Relaxed surfaces of PtSi (Pnma)

Miller indices refer to the conventional cell with roughly a = 5.6 Å, b = 3.6 Å, c = 5.9 Å. A slab's termination, or an adsorbate's site, needn't be the most stable one. Unless it was free, the lattice is the bulk crystal's, which may come from another functional.

A (010) slab with CO added as an adsorbate (1 C, 1 O, 12 Pt and 12 Si atoms), relaxed in r2SCAN with the first 16 atoms held:
26
Lattice="5.616 0 0 0 5.9499 0 0 0 23.2455" pbc="T T F"
Si 1.783 0.368 5.881
Si 4.591 2.607 5.881
Pt 2.75 4.139 6.082
Pt 5.558 4.786 6.082
Pt 5.581 1.212 7.672
Pt 2.773 1.763 7.672
Si 1.027 3.45 7.652
Si 3.835 5.475 7.652
Si 1.81 0.49 9.47
Si 4.618 2.485 9.47
Pt 2.847 4.128 9.47
Pt 0.039 4.797 9.47
Pt 5.577 1.153 11.275
Pt 2.769 1.822 11.275
Si 0.998 3.465 11.275
Si 3.806 5.46 11.275
Pt 5.605 4.786 12.96
Si 1.825 0.464 13.081
Si 4.559 2.55 13.066
Pt 2.801 4.185 13.22
Pt 0.11 1.215 14.545
Pt 2.923 1.727 14.705
Si 0.934 3.413 14.83
Si 4.031 5.491 14.921
C 5.342 4.418 16.173
O 5.48 4.532 17.338

A (010) slab with CO added as an adsorbate (1 C, 1 O, 12 Pt and 12 Si atoms), relaxed in r2SCAN with the first 16 atoms held:
26
Lattice="5.616 0 0 0 5.9499 0 0 0 23.2455" pbc="T T F"
Si 1.783 0.368 5.881
Si 4.591 2.607 5.881
Pt 2.75 4.139 6.082
Pt 5.558 4.786 6.082
Pt 5.581 1.212 7.672
Pt 2.773 1.763 7.672
Si 1.027 3.45 7.652
Si 3.835 5.475 7.652
Si 1.81 0.49 9.47
Si 4.618 2.485 9.47
Pt 2.847 4.128 9.47
Pt 0.039 4.797 9.47
Pt 5.577 1.153 11.275
Pt 2.769 1.822 11.275
Si 0.998 3.465 11.275
Si 3.806 5.46 11.275
Si 1.776 0.449 13.04
Pt 5.606 4.748 12.953
Si 4.632 2.488 13.141
Pt 2.804 4.134 13.242
Pt 0.119 1.11 14.745
Pt 2.926 1.678 14.686
Si 1.045 3.26 14.74
Si 3.742 5.458 15.033
C 5.427 5.253 15.687
O 0.607 4.255 16.058

A (010) slab (12 Pt and 12 Si atoms), relaxed in r2SCAN with the first 16 atoms held:
24
Lattice="5.616 0 0 0 5.9499 0 0 0 23.2455" pbc="T T F"
Si 1.783 0.368 5.881
Si 4.591 2.607 5.881
Pt 2.75 4.139 6.082
Pt 5.558 4.786 6.082
Pt 5.581 1.212 7.672
Pt 2.773 1.763 7.672
Si 1.027 3.45 7.652
Si 3.835 5.475 7.652
Si 1.81 0.49 9.47
Si 4.618 2.485 9.47
Pt 2.847 4.128 9.47
Pt 0.039 4.797 9.47
Pt 5.577 1.153 11.275
Pt 2.769 1.822 11.275
Si 0.998 3.465 11.275
Si 3.806 5.46 11.275
Si 1.776 0.478 13.095
Si 4.585 2.499 13.094
Pt 2.842 4.185 13.066
Pt 0.033 4.74 13.077
Pt 0.053 1.167 14.669
Pt 2.859 1.816 14.669
Si 3.826 5.585 14.847
Si 1.017 3.342 14.867

A (010) slab (12 Pt and 12 Si atoms), relaxed in HSE06+D4 with the first 16 atoms held:
24
Lattice="5.616 0 0 0 5.9499 0 0 0 23.2455" pbc="T T F"
Si 1.783 0.368 5.881
Si 4.591 2.607 5.881
Pt 2.75 4.139 6.082
Pt 5.558 4.786 6.082
Pt 5.581 1.212 7.672
Pt 2.773 1.763 7.672
Si 1.027 3.45 7.652
Si 3.835 5.475 7.652
Si 1.81 0.49 9.47
Si 4.618 2.485 9.47
Pt 2.847 4.128 9.47
Pt 0.039 4.797 9.47
Pt 5.577 1.153 11.275
Pt 2.769 1.822 11.275
Si 0.998 3.465 11.275
Si 3.806 5.46 11.275
Si 1.771 0.463 13.043
Si 4.579 2.512 13.043
Pt 2.821 4.165 13.013
Pt 0.013 4.76 13.013
Pt 0.044 1.157 14.592
Pt 2.852 1.818 14.592
Si 1.008 3.335 14.754
Si 3.816 5.589 14.754

A (010) slab with CO added as an adsorbate (1 C, 1 O, 12 Pt and 12 Si atoms), relaxed in HSE06+D4 with the first 16 atoms held:
26
Lattice="5.616 0 0 0 5.9499 0 0 0 23.2455" pbc="T T F"
Si 1.783 0.368 5.881
Si 4.591 2.607 5.881
Pt 2.75 4.139 6.082
Pt 5.558 4.786 6.082
Pt 5.581 1.212 7.672
Pt 2.773 1.763 7.672
Si 1.027 3.45 7.652
Si 3.835 5.475 7.652
Si 1.81 0.49 9.47
Si 4.618 2.485 9.47
Pt 2.847 4.128 9.47
Pt 0.039 4.797 9.47
Pt 5.577 1.153 11.275
Pt 2.769 1.822 11.275
Si 0.998 3.465 11.275
Si 3.806 5.46 11.275
Pt 2.766 4.124 12.896
Si 1.735 0.409 13.01
Si 4.621 2.534 13.034
Pt 5.575 4.763 13.159
Pt 2.898 1.765 14.454
Pt 0.095 1.242 14.62
Si 3.713 5.516 14.738
Si 1.204 3.433 14.817
C 2.484 4.511 16.068
O 2.61 4.421 17.23
